Relaxed structures from a DFT study of Cl on S's site beside a vacancy of S across the layer in free-standing monolayer 2H-MoS2

They can include metastable forms and reference structures, such as a clean host or a free molecule. Learned potentials proposed many of the starting structures, and made any amorphous part.

A slab (ClMo36S70, charge +2, net moment 1 μB), relaxed in r2SCAN+rVV10:
107
Lattice="19.0338 0 0 -9.5169 16.4837 0 0 0 19" pbc="T T F"
S 6.312 1.831 7.849
S 9.517 1.829 7.831
S 12.723 1.831 7.848
S 7.923 4.574 7.822
S 11.112 4.574 7.822
S -3.155 7.297 7.848
S 3.156 7.297 7.849
S 6.337 7.321 7.822
S 9.517 7.326 7.815
S 12.698 7.321 7.822
S -4.757 10.074 7.831
S -1.583 10.058 7.844
S 1.584 10.058 7.844
S 4.757 10.074 7.831
S 7.931 10.082 7.822
S 11.104 10.082 7.822
S -6.361 12.849 7.849
S -3.184 12.83 7.844
S 0 12.82 7.843
S 3.185 12.83 7.844
S 6.362 12.849 7.848
S -1.6 15.573 7.844
S 1.601 15.573 7.844
S 3.059 1.842 7.918
S 15.976 1.841 7.918
S -1.538 4.474 7.918
S 1.539 4.474 7.918
S 4.736 4.565 7.85
S 14.299 4.565 7.85
S 0.001 7.27 7.874
S 9.517 12.847 7.851
S -4.806 15.595 7.874
S 4.807 15.596 7.874
S -7.996 15.661 7.918
S 7.997 15.661 7.918
Mo 6.33 0.007 9.406
Mo 9.517 0.003 9.39
Mo 12.705 0.007 9.406
Mo 4.739 2.749 9.421
Mo 7.925 2.749 9.383
Mo 11.11 2.749 9.383
Mo 14.296 2.749 9.421
Mo 3.165 5.475 9.421
Mo 6.342 5.492 9.383
Mo 9.517 5.494 9.37
Mo 12.693 5.492 9.383
Mo 15.87 5.475 9.421
Mo -1.585 8.225 9.406
Mo 1.586 8.225 9.406
Mo 4.758 8.235 9.383
Mo 7.931 8.242 9.37
Mo 11.104 8.242 9.37
Mo 14.277 8.235 9.383
Mo -3.175 10.987 9.39
Mo 0 10.983 9.395
Mo 3.176 10.987 9.39
Mo 6.35 10.993 9.383
Mo 9.517 10.993 9.383
Mo 12.685 10.993 9.383
Mo -4.772 13.745 9.406
Mo -1.591 13.739 9.395
Mo 1.591 13.739 9.395
Mo 4.773 13.745 9.406
Mo 7.944 13.752 9.421
Mo 11.091 13.753 9.421
Mo 3.13 0.024 9.463
Mo 15.905 0.024 9.463
Mo 0.001 0.057 9.526
Mo -1.536 2.718 9.526
Mo 1.537 2.718 9.526
Mo 0.001 5.444 9.463
S 9.517 1.838 10.936
S 7.936 4.583 10.932
S 11.099 4.583 10.932
S 6.352 7.327 10.932
S 9.517 7.326 10.922
S 12.683 7.327 10.932
S -4.764 10.069 10.936
S -1.589 10.07 10.948
S 1.59 10.07 10.948
S 4.765 10.069 10.936
S 7.933 10.067 10.932
S 11.102 10.067 10.932
S -3.176 12.818 10.948
S 0.001 12.82 10.946
S 3.177 12.818 10.948
S -1.586 15.572 10.948
S 1.587 15.572 10.948
S 6.35 1.84 10.954
S 12.685 1.84 10.954
S 3.179 1.856 11.026
S 15.856 1.856 11.026
S -1.61 4.571 11.025
S 1.612 4.571 11.026
S 4.774 4.587 10.96
S 14.261 4.587 10.96
S -3.182 7.325 10.954
S 0.001 7.322 10.974
S 3.183 7.325 10.954
S -6.349 12.812 10.954
S 6.35 12.812 10.954
S 9.517 12.803 10.961
S -7.949 15.55 11.026
S 7.95 15.55 11.026
S -4.761 15.569 10.974
S 4.762 15.569 10.974
Cl 0 1.831 11.185

A slab (ClMo36S70, charge +1), relaxed in r2SCAN+rVV10:
107
Lattice="19.0338 0 0 -9.5169 16.4837 0 0 0 19" pbc="T T F"
S 6.315 1.832 7.847
S 9.518 1.83 7.835
S 4.74 4.567 7.849
S 7.926 4.575 7.829
S 11.109 4.575 7.83
S -3.16 7.298 7.848
S 3.159 7.298 7.846
S 6.34 7.322 7.828
S 9.517 7.326 7.824
S 12.694 7.321 7.83
S -4.759 10.072 7.834
S -1.585 10.058 7.843
S 1.585 10.058 7.843
S 4.759 10.073 7.834
S 7.932 10.08 7.831
S 11.102 10.08 7.831
S -6.363 12.846 7.85
S -3.184 12.827 7.844
S 0.001 12.82 7.842
S 3.185 12.828 7.845
S -1.598 15.573 7.844
S 1.6 15.573 7.845
S 3.064 1.841 7.912
S 12.72 1.832 7.85
S 15.969 1.841 7.914
S -1.542 4.478 7.913
S 1.54 4.477 7.912
S 14.293 4.567 7.852
S 0 7.272 7.872
S 6.362 12.846 7.85
S 9.517 12.843 7.853
S -4.803 15.593 7.872
S 4.805 15.594 7.876
S -7.995 15.657 7.914
S 7.995 15.657 7.917
Mo 6.332 0.006 9.406
Mo 9.518 0.002 9.393
Mo 12.703 0.006 9.408
Mo 7.925 2.748 9.389
Mo 11.109 2.748 9.391
Mo 4.74 2.75 9.42
Mo 14.295 2.75 9.424
Mo 3.166 5.475 9.419
Mo 6.342 5.492 9.389
Mo 9.517 5.494 9.382
Mo 12.691 5.492 9.392
Mo 15.867 5.475 9.422
Mo -1.586 8.225 9.405
Mo 1.586 8.225 9.404
Mo 4.757 8.235 9.388
Mo 7.931 8.241 9.382
Mo 11.103 8.241 9.383
Mo 14.277 8.235 9.39
Mo -3.175 10.986 9.392
Mo 0 10.983 9.395
Mo 3.175 10.986 9.393
Mo 6.349 10.993 9.391
Mo 9.517 10.992 9.392
Mo 12.685 10.993 9.39
Mo -4.771 13.743 9.406
Mo -1.59 13.738 9.395
Mo 1.591 13.738 9.396
Mo 4.772 13.743 9.408
Mo 7.944 13.751 9.425
Mo 11.09 13.752 9.424
Mo 3.133 0.023 9.459
Mo 15.903 0.024 9.463
Mo 0.001 0.058 9.523
Mo -1.538 2.719 9.521
Mo 1.536 2.717 9.519
Mo 0 5.446 9.458
S 9.517 1.835 10.944
S 7.934 4.58 10.942
S 11.099 4.581 10.943
S 6.348 7.326 10.941
S 9.517 7.325 10.938
S 12.685 7.327 10.943
S -4.762 10.07 10.944
S 4.762 10.069 10.944
S 7.931 10.068 10.943
S 11.103 10.068 10.943
S 0 12.819 10.948
S 6.348 1.838 10.958
S 12.686 1.837 10.961
S 3.177 1.855 11.02
S 15.857 1.856 11.024
S -1.609 4.571 11.021
S 1.609 4.569 11.019
S 4.771 4.585 10.962
S 14.262 4.586 10.966
S -3.18 7.325 10.958
S 0.001 7.322 10.972
S 3.18 7.324 10.957
S -1.589 10.07 10.95
S 1.589 10.069 10.95
S -6.348 12.813 10.959
S -3.175 12.818 10.951
S 3.175 12.817 10.952
S 6.349 12.813 10.961
S 9.517 12.805 10.967
S -7.947 15.553 11.023
S -4.76 15.568 10.974
S -1.586 15.57 10.951
S 1.586 15.569 10.952
S 4.761 15.568 10.977
S 7.951 15.552 11.024
Cl -0.001 1.834 11.176

A slab (ClMo36S70, charge +1, net moment 2 μB), relaxed in r2SCAN+rVV10:
107
Lattice="19.0338 0 0 -9.5169 16.4837 0 0 0 19" pbc="T T F"
S 7.926 4.574 7.846
S 11.108 4.575 7.848
S 6.339 7.319 7.841
S 9.517 7.325 7.836
S 12.694 7.319 7.845
S -4.757 10.072 7.845
S 4.757 10.072 7.843
S 7.931 10.08 7.835
S 11.104 10.08 7.836
S 3.1 1.833 7.919
S 6.327 1.83 7.869
S 9.517 1.829 7.852
S 12.708 1.832 7.871
S 15.935 1.841 7.926
S -1.562 4.475 7.946
S 1.556 4.469 7.944
S 4.743 4.563 7.876
S 14.29 4.564 7.882
S -3.163 7.298 7.868
S -0.001 7.281 7.88
S 3.16 7.297 7.864
S -1.585 10.06 7.853
S 1.584 10.06 7.851
S -6.352 12.845 7.858
S -3.178 12.826 7.854
S 0 12.82 7.852
S 3.178 12.827 7.853
S 6.354 12.846 7.856
S 9.518 12.847 7.856
S -4.787 15.588 7.884
S -1.594 15.571 7.859
S 1.595 15.572 7.858
S 4.789 15.591 7.883
S -7.976 15.659 7.915
S 7.985 15.662 7.92
Mo 6.341 0.002 9.424
Mo 9.517 0 9.41
Mo 12.694 0.002 9.424
Mo 4.756 2.741 9.444
Mo 7.931 2.748 9.408
Mo 11.102 2.748 9.41
Mo 14.276 2.743 9.449
Mo 3.167 5.478 9.44
Mo 6.345 5.492 9.407
Mo 9.516 5.496 9.397
Mo 12.688 5.493 9.411
Mo 15.865 5.482 9.446
Mo -1.586 8.23 9.418
Mo 1.586 8.229 9.416
Mo 4.759 8.238 9.4
Mo 7.93 8.244 9.39
Mo 11.103 8.244 9.391
Mo 14.274 8.239 9.403
Mo -6.349 10.994 9.397
Mo -3.173 10.987 9.403
Mo 0 10.984 9.405
Mo 3.174 10.987 9.401
Mo 6.35 10.994 9.395
Mo 9.517 10.997 9.393
Mo -4.764 13.742 9.418
Mo -1.588 13.736 9.409
Mo 1.588 13.736 9.408
Mo 4.765 13.743 9.415
Mo -7.936 13.755 9.421
Mo 7.938 13.756 9.42
Mo 3.152 0.018 9.472
Mo 15.884 0.019 9.47
Mo 0.012 0.067 9.501
Mo -0.001 5.46 9.463
Mo 1.612 2.691 9.551
Mo 17.416 2.711 9.564
S 9.516 7.331 10.947
S 7.933 10.074 10.947
S 11.099 10.074 10.948
S 6.363 1.833 10.978
S 9.516 1.833 10.964
S 12.668 1.832 10.98
S -1.603 4.601 11.043
S 1.602 4.589 11.034
S 4.775 4.587 10.983
S 7.936 4.584 10.959
S 11.095 4.584 10.961
S 14.256 4.588 10.989
S -3.182 7.335 10.973
S 0.001 7.326 10.981
S 3.181 7.33 10.969
S 6.351 7.331 10.953
S 12.681 7.333 10.956
S -4.765 10.075 10.954
S -1.588 10.073 10.962
S 1.589 10.072 10.96
S 4.765 10.073 10.951
S -6.351 12.816 10.963
S -3.172 12.815 10.964
S 0.001 12.816 10.961
S 3.174 12.815 10.961
S 6.352 12.817 10.961
S 9.517 12.814 10.963
S -7.949 15.555 11.021
S -4.751 15.56 10.989
S -1.582 15.564 10.969
S 1.583 15.564 10.968
S 4.754 15.56 10.987
S 7.952 15.559 11.017
S 3.217 1.835 11.058
S 15.812 1.831 11.063
Cl -0.002 1.841 11.165

A slab (ClMo36S70, net moment 1 μB), relaxed in r2SCAN+rVV10:
107
Lattice="19.0338 0 0 -9.5169 16.4837 0 0 0 19" pbc="T T F"
S 6.316 1.83 7.849
S 9.517 1.828 7.83
S 7.923 4.573 7.823
S 11.111 4.573 7.825
S -3.159 7.291 7.845
S 3.157 7.29 7.843
S 6.337 7.319 7.819
S 9.517 7.326 7.812
S 12.696 7.319 7.822
S -4.758 10.073 7.824
S -1.585 10.056 7.832
S 1.584 10.056 7.831
S 4.758 10.073 7.822
S 7.931 10.085 7.815
S 11.103 10.085 7.816
S -3.182 12.828 7.835
S 0 12.819 7.831
S 3.182 12.828 7.833
S -6.361 12.855 7.841
S 6.362 12.855 7.839
S 9.517 12.858 7.842
S -1.597 15.572 7.839
S 1.598 15.572 7.838
S 3.083 1.829 7.909
S 12.717 1.832 7.85
S 15.952 1.835 7.915
S -1.552 4.46 7.933
S 1.549 4.455 7.932
S 4.736 4.56 7.856
S 14.297 4.561 7.86
S -0.001 7.271 7.865
S -4.794 15.591 7.872
S 4.796 15.592 7.871
S -7.986 15.678 7.909
S 7.993 15.679 7.912
Mo 6.339 0.002 9.406
Mo 9.517 -0.001 9.388
Mo 12.695 0.003 9.406
Mo 4.749 2.742 9.43
Mo 7.928 2.746 9.386
Mo 11.105 2.746 9.387
Mo 14.283 2.743 9.433
Mo 3.168 5.475 9.427
Mo 6.343 5.492 9.385
Mo 9.516 5.495 9.372
Mo 12.689 5.492 9.388
Mo 15.865 5.477 9.431
Mo -4.757 8.237 9.381
Mo -1.585 8.227 9.398
Mo 1.585 8.227 9.397
Mo 4.756 8.236 9.378
Mo 7.93 8.245 9.367
Mo 11.103 8.245 9.368
Mo -6.349 10.998 9.377
Mo -3.174 10.987 9.381
Mo 0 10.982 9.383
Mo 3.174 10.986 9.379
Mo 6.349 10.998 9.375
Mo 9.517 11 9.376
Mo -4.766 13.742 9.401
Mo -1.588 13.735 9.387
Mo 1.589 13.735 9.387
Mo 4.766 13.743 9.399
Mo -7.943 13.761 9.415
Mo 7.944 13.761 9.414
Mo 3.152 0.017 9.464
Mo 15.884 0.018 9.462
Mo 0.008 0.09 9.512
Mo -0.001 5.457 9.454
Mo 1.59 2.681 9.55
Mo 17.44 2.697 9.559
S 9.516 1.833 10.94
S 7.936 4.583 10.935
S 11.095 4.583 10.936
S 6.35 7.332 10.929
S 9.516 7.331 10.922
S 12.682 7.333 10.932
S -4.764 10.074 10.931
S -1.588 10.072 10.94
S 1.589 10.071 10.939
S 4.764 10.073 10.929
S 7.932 10.074 10.925
S 11.101 10.074 10.926
S -6.35 12.817 10.949
S -3.171 12.814 10.943
S 0.001 12.815 10.939
S 3.172 12.813 10.941
S 6.35 12.817 10.947
S -1.581 15.563 10.948
S 1.582 15.563 10.947
S 3.213 1.836 11.046
S 6.361 1.833 10.96
S 12.671 1.832 10.961
S 15.818 1.833 11.049
S -1.603 4.595 11.028
S 1.603 4.586 11.022
S 4.775 4.588 10.965
S 14.256 4.588 10.969
S -3.181 7.333 10.955
S 0.001 7.328 10.967
S 3.181 7.33 10.952
S 9.516 12.813 10.952
S -7.948 15.56 11.016
S -4.747 15.558 10.977
S 4.749 15.558 10.975
S 7.949 15.561 11.013
Cl -0.001 1.848 11.188

A slab (ClMo36S70, net moment 3 μB), relaxed in r2SCAN+rVV10:
107
Lattice="19.0338 0 0 -9.5169 16.4837 0 0 0 19" pbc="T T F"
S 3.1 1.844 7.942
S 6.325 1.833 7.885
S 9.517 1.832 7.87
S 12.709 1.833 7.886
S 15.934 1.844 7.943
S -1.562 4.508 7.943
S 1.561 4.507 7.943
S 4.741 4.568 7.899
S 7.925 4.577 7.87
S 11.109 4.577 7.87
S 14.293 4.568 7.9
S -3.164 7.308 7.885
S 0 7.296 7.899
S 3.164 7.308 7.885
S 6.341 7.321 7.87
S 9.517 7.326 7.866
S 12.693 7.321 7.87
S -4.759 10.073 7.87
S -1.586 10.065 7.872
S 1.586 10.065 7.871
S 4.759 10.073 7.869
S 7.933 10.079 7.87
S 11.101 10.079 7.871
S -6.356 12.837 7.886
S -3.179 12.824 7.872
S 0 12.82 7.868
S 3.179 12.825 7.872
S 6.356 12.837 7.886
S 9.517 12.841 7.9
S -7.979 15.624 7.943
S -4.783 15.581 7.899
S -1.593 15.571 7.872
S 1.593 15.571 7.872
S 4.784 15.582 7.9
S 7.98 15.625 7.945
Mo 6.344 0.001 9.438
Mo 9.517 -0.001 9.424
Mo 12.69 0.001 9.438
Mo 7.93 2.747 9.427
Mo 11.104 2.747 9.427
Mo 6.344 5.494 9.432
Mo 9.517 5.494 9.422
Mo 12.69 5.494 9.433
Mo -4.758 8.24 9.427
Mo -1.587 8.239 9.438
Mo 1.586 8.239 9.437
Mo 4.758 8.24 9.427
Mo 7.93 8.242 9.422
Mo 11.103 8.242 9.422
Mo -6.346 10.99 9.428
Mo -3.172 10.989 9.424
Mo 0 10.987 9.424
Mo 3.172 10.989 9.424
Mo 6.345 10.99 9.427
Mo 9.517 10.99 9.433
Mo -4.76 13.736 9.438
Mo -1.587 13.736 9.424
Mo 1.587 13.736 9.424
Mo 4.76 13.737 9.438
Mo 3.159 0.007 9.48
Mo 15.876 0.008 9.481
Mo 4.754 2.742 9.462
Mo 14.28 2.742 9.463
Mo -3.166 5.493 9.463
Mo 0 5.477 9.48
Mo 3.166 5.493 9.462
Mo -7.929 13.743 9.464
Mo 7.929 13.743 9.464
Mo 1.619 2.764 9.57
Mo 17.415 2.765 9.571
Mo 9.518 16.446 9.572
S 6.361 1.83 10.995
S 9.517 1.831 10.98
S 12.673 1.83 10.996
S 4.77 4.585 11.004
S 7.935 4.579 10.981
S 11.098 4.579 10.982
S 14.263 4.585 11.005
S -3.18 7.34 10.996
S 0 7.339 11.002
S 3.179 7.34 10.995
S 6.347 7.329 10.981
S 9.517 7.326 10.976
S 12.686 7.329 10.982
S -4.758 10.073 10.98
S -1.586 10.078 10.983
S 1.586 10.078 10.983
S 4.758 10.073 10.98
S 7.929 10.069 10.982
S 11.104 10.069 10.982
S -6.336 12.807 10.996
S -3.167 12.817 10.983
S 0 12.82 10.978
S 3.167 12.817 10.983
S 6.336 12.807 10.996
S 9.517 12.806 11.005
S -4.746 15.56 11.002
S -1.581 15.565 10.983
S 1.581 15.565 10.983
S 4.747 15.561 11.003
Cl 0 1.832 11.134
S 3.218 1.823 11.066
S 15.816 1.823 11.067
S -1.602 4.622 11.066
S 1.602 4.621 11.065
S -7.899 15.533 11.067
S 7.901 15.533 11.067

A slab (ClMo36S70, charge +1), relaxed in HSE06:
107
Lattice="18.902 0 0 -9.451 16.3696 0 0 0 19" pbc="T T F"
S 9.452 1.818 7.845
S 7.87 4.543 7.837
S 11.033 4.543 7.837
S 6.295 7.271 7.837
S 9.451 7.275 7.83
S 12.608 7.271 7.837
S -4.725 10.003 7.844
S 4.726 10.004 7.844
S 7.877 10.011 7.837
S 11.026 10.011 7.837
S 3.041 1.828 7.928
S 6.27 1.82 7.859
S 12.633 1.82 7.861
S 15.862 1.828 7.929
S -1.529 4.447 7.929
S 1.529 4.446 7.928
S 4.706 4.535 7.86
S 14.197 4.535 7.862
S -3.136 7.247 7.859
S 0.001 7.221 7.887
S 3.137 7.247 7.859
S -1.573 9.988 7.855
S 1.574 9.989 7.855
S -3.162 12.74 7.855
S 0.001 12.732 7.853
S 3.163 12.741 7.856
S -6.318 12.758 7.86
S 6.318 12.758 7.861
S 9.451 12.756 7.862
S -7.94 15.55 7.929
S -4.772 15.487 7.887
S -1.588 15.466 7.856
S 1.59 15.466 7.856
S 4.773 15.487 7.889
S 7.94 15.549 7.93
Mo 6.288 0.007 9.411
Mo 9.452 0.003 9.396
Mo 12.615 0.007 9.412
Mo 4.707 2.732 9.425
Mo 7.87 2.73 9.391
Mo 11.033 2.73 9.391
Mo 14.196 2.732 9.427
Mo 3.144 5.437 9.425
Mo 15.758 5.438 9.426
Mo 6.299 5.455 9.39
Mo 9.451 5.456 9.38
Mo 12.604 5.455 9.391
Mo -1.575 8.169 9.41
Mo 1.576 8.169 9.41
Mo 4.724 8.178 9.39
Mo 7.876 8.185 9.38
Mo 11.027 8.185 9.38
Mo 14.178 8.178 9.391
Mo -3.153 10.911 9.395
Mo 0.001 10.907 9.399
Mo 3.154 10.911 9.396
Mo 6.306 10.917 9.391
Mo 9.452 10.916 9.392
Mo 12.597 10.917 9.391
Mo -4.738 13.649 9.411
Mo -1.579 13.644 9.399
Mo 1.58 13.644 9.4
Mo 4.739 13.649 9.412
Mo 7.889 13.656 9.428
Mo 11.013 13.656 9.427
Mo 3.11 0.024 9.468
Mo 15.793 0.023 9.469
Mo 0 0.057 9.531
Mo -1.525 2.7 9.53
Mo 1.526 2.699 9.529
Mo 0.001 5.409 9.467
S 9.451 1.825 10.938
S 7.88 4.551 10.934
S 11.022 4.551 10.934
S 6.306 7.277 10.933
S 9.451 7.275 10.927
S 12.596 7.277 10.934
S -4.73 10 10.937
S -1.578 10.002 10.946
S 1.579 10.002 10.946
S 4.731 10 10.937
S 7.877 9.997 10.934
S 11.026 9.998 10.934
S -3.152 12.729 10.947
S 0 12.731 10.944
S 3.153 12.729 10.947
S -1.574 15.463 10.947
S 1.575 15.463 10.947
S 3.158 1.845 11.02
S 6.306 1.827 10.954
S 12.596 1.827 10.955
S 15.746 1.845 11.022
S -1.6 4.54 11.021
S 1.602 4.539 11.02
S 4.741 4.555 10.959
S 14.162 4.556 10.96
S -3.159 7.276 10.954
S 0.001 7.275 10.972
S 3.16 7.276 10.953
S -6.304 12.723 10.954
S 6.305 12.723 10.955
S 9.452 12.714 10.96
S -7.894 15.441 11.021
S 7.896 15.441 11.022
S -4.725 15.46 10.972
S 4.726 15.46 10.974
Cl 0 1.819 11.17

A slab (ClMo36S70, net moment 1 μB), relaxed in HSE06:
107
Lattice="18.902 0 0 -9.451 16.3696 0 0 0 19" pbc="T T F"
S 9.451 1.816 7.843
S 7.869 4.542 7.838
S 11.033 4.542 7.837
S 6.294 7.268 7.835
S 9.451 7.275 7.827
S 12.608 7.268 7.835
S -4.726 10.003 7.836
S -1.574 9.987 7.844
S 1.575 9.987 7.844
S 4.726 10.003 7.837
S 7.877 10.014 7.831
S 11.026 10.015 7.83
S -3.16 12.738 7.846
S 0 12.73 7.843
S 3.161 12.738 7.846
S 3.064 1.819 7.923
S 6.274 1.818 7.862
S 12.629 1.819 7.862
S 15.838 1.82 7.925
S -1.543 4.433 7.946
S 1.544 4.432 7.947
S 4.704 4.53 7.871
S 14.198 4.529 7.871
S -3.137 7.241 7.858
S 0.001 7.225 7.877
S 3.138 7.241 7.858
S -6.318 12.764 7.853
S 6.318 12.764 7.854
S 9.451 12.767 7.856
S -4.76 15.482 7.883
S -1.586 15.464 7.85
S 1.587 15.464 7.85
S 4.762 15.482 7.884
S -7.933 15.566 7.923
S 7.933 15.565 7.925
Mo 6.296 0.002 9.409
Mo 9.451 -0.001 9.392
Mo 12.607 0.002 9.41
Mo 4.718 2.723 9.435
Mo 7.874 2.727 9.391
Mo 11.029 2.727 9.391
Mo 14.185 2.724 9.436
Mo 3.148 5.44 9.434
Mo 15.755 5.441 9.434
Mo 6.3 5.454 9.392
Mo 9.451 5.457 9.378
Mo 12.602 5.454 9.392
Mo -4.724 8.18 9.385
Mo -1.574 8.172 9.402
Mo 1.575 8.172 9.402
Mo 4.724 8.18 9.386
Mo 7.876 8.188 9.374
Mo 11.026 8.188 9.374
Mo -6.305 10.921 9.382
Mo -3.152 10.911 9.385
Mo 0 10.907 9.387
Mo 3.152 10.911 9.385
Mo 6.305 10.921 9.382
Mo 9.452 10.923 9.382
Mo -4.732 13.646 9.404
Mo -1.577 13.64 9.391
Mo 1.578 13.64 9.391
Mo 4.733 13.646 9.404
Mo -7.888 13.664 9.42
Mo 7.889 13.664 9.42
Mo 3.13 0.015 9.466
Mo 15.772 0.014 9.467
Mo 0.002 0.082 9.521
Mo 0 5.424 9.458
Mo 1.587 2.674 9.56
Mo 17.315 2.678 9.563
S 9.451 1.819 10.936
S 7.883 4.55 10.933
S 11.02 4.551 10.933
S 6.307 7.281 10.929
S 9.451 7.279 10.92
S 12.595 7.281 10.928
S -4.73 10.004 10.928
S -1.577 10.003 10.936
S 1.577 10.003 10.936
S 4.731 10.004 10.928
S 7.878 10.004 10.924
S 11.025 10.004 10.924
S -6.305 12.727 10.945
S -3.149 12.725 10.938
S 0 12.727 10.935
S 3.149 12.725 10.938
S 6.306 12.727 10.945
S 9.452 12.723 10.95
S -1.57 15.455 10.943
S 1.57 15.455 10.943
S 3.197 1.819 11.044
S 6.319 1.819 10.956
S 12.583 1.819 10.957
S 15.705 1.819 11.046
S -1.591 4.568 11.025
S 1.592 4.564 11.022
S 4.744 4.555 10.963
S 14.158 4.556 10.964
S -3.159 7.283 10.951
S 0.001 7.281 10.963
S 3.159 7.283 10.951
S -4.714 15.449 10.971
S 4.714 15.448 10.971
S -7.89 15.451 11.013
S 7.892 15.45 11.012
Cl 0 1.837 11.173

A slab (ClMo36S70, charge -1, net moment 2 μB), relaxed in r2SCAN+rVV10:
107
Lattice="19.0338 0 0 -9.5169 16.4837 0 0 0 19" pbc="T T F"
S 6.314 1.829 7.844
S 9.518 1.828 7.83
S 12.721 1.83 7.849
S 7.923 4.573 7.827
S 11.112 4.574 7.829
S -3.157 7.298 7.847
S 3.156 7.298 7.844
S 6.337 7.32 7.827
S 9.517 7.326 7.823
S 12.697 7.32 7.83
S -4.758 10.073 7.83
S -1.585 10.062 7.835
S 1.585 10.063 7.835
S 4.758 10.074 7.829
S 7.932 10.084 7.83
S 11.102 10.083 7.83
S -6.361 12.848 7.848
S -3.179 12.825 7.835
S 0.001 12.819 7.832
S 3.181 12.826 7.836
S 6.361 12.849 7.849
S -1.594 15.569 7.835
S 1.597 15.57 7.836
S 3.066 1.838 7.912
S 15.967 1.839 7.917
S -1.541 4.482 7.916
S 1.538 4.479 7.914
S 4.731 4.562 7.856
S 14.302 4.562 7.86
S 0 7.289 7.866
S 9.517 12.854 7.861
S -4.788 15.584 7.865
S 4.791 15.586 7.87
S -7.991 15.657 7.917
S 7.992 15.658 7.92
Mo 12.693 -0.001 9.404
Mo 4.744 2.743 9.424
Mo 7.926 2.744 9.384
Mo 11.108 2.744 9.387
Mo 14.289 2.744 9.43
Mo -3.163 5.483 9.428
Mo 3.162 5.482 9.424
Mo 6.339 5.491 9.388
Mo 9.516 5.492 9.378
Mo 12.693 5.491 9.392
Mo -4.755 8.238 9.386
Mo -1.584 8.237 9.401
Mo 1.584 8.237 9.4
Mo 4.754 8.238 9.384
Mo 7.929 8.242 9.378
Mo 11.104 8.242 9.38
Mo -6.345 10.994 9.387
Mo -3.171 10.988 9.386
Mo 0 10.987 9.387
Mo 3.172 10.989 9.385
Mo 6.345 10.994 9.387
Mo 9.517 10.995 9.392
Mo -4.759 13.739 9.402
Mo -1.586 13.735 9.387
Mo 1.587 13.735 9.388
Mo 4.761 13.74 9.403
Mo -7.935 13.752 9.43
Mo 7.935 13.752 9.43
Mo -3.176 16.482 9.4
Mo 0.001 16.481 9.386
Mo 3.162 0.007 9.453
Mo 15.875 0.009 9.458
Mo -1.568 2.736 9.549
Mo 1.565 2.731 9.545
Mo -0.001 5.478 9.453
Mo 0.003 0.026 9.55
S 9.516 1.83 10.937
S 7.932 4.577 10.936
S 11.099 4.578 10.938
S 6.345 7.327 10.936
S 9.516 7.325 10.932
S 12.687 7.328 10.938
S -4.759 10.072 10.938
S -1.587 10.077 10.945
S 1.587 10.077 10.944
S 4.759 10.071 10.937
S 7.929 10.07 10.938
S 11.105 10.071 10.939
S -3.167 12.816 10.945
S 0 12.819 10.941
S 3.168 12.816 10.946
S -1.581 15.564 10.944
S 1.581 15.564 10.946
S 3.204 1.827 11.026
S 6.354 1.831 10.954
S 12.678 1.831 10.958
S 15.831 1.829 11.033
S -1.598 4.608 11.029
S 1.599 4.604 11.025
S 4.767 4.583 10.96
S 14.265 4.584 10.966
S -3.177 7.334 10.956
S 0.001 7.341 10.971
S 3.178 7.332 10.954
S -6.339 12.812 10.957
S 6.34 12.811 10.958
S 9.517 12.811 10.966
S -7.91 15.545 11.03
S 7.915 15.545 11.031
S -4.742 15.559 10.972
S 4.744 15.559 10.974
Cl -0.001 1.835 11.177
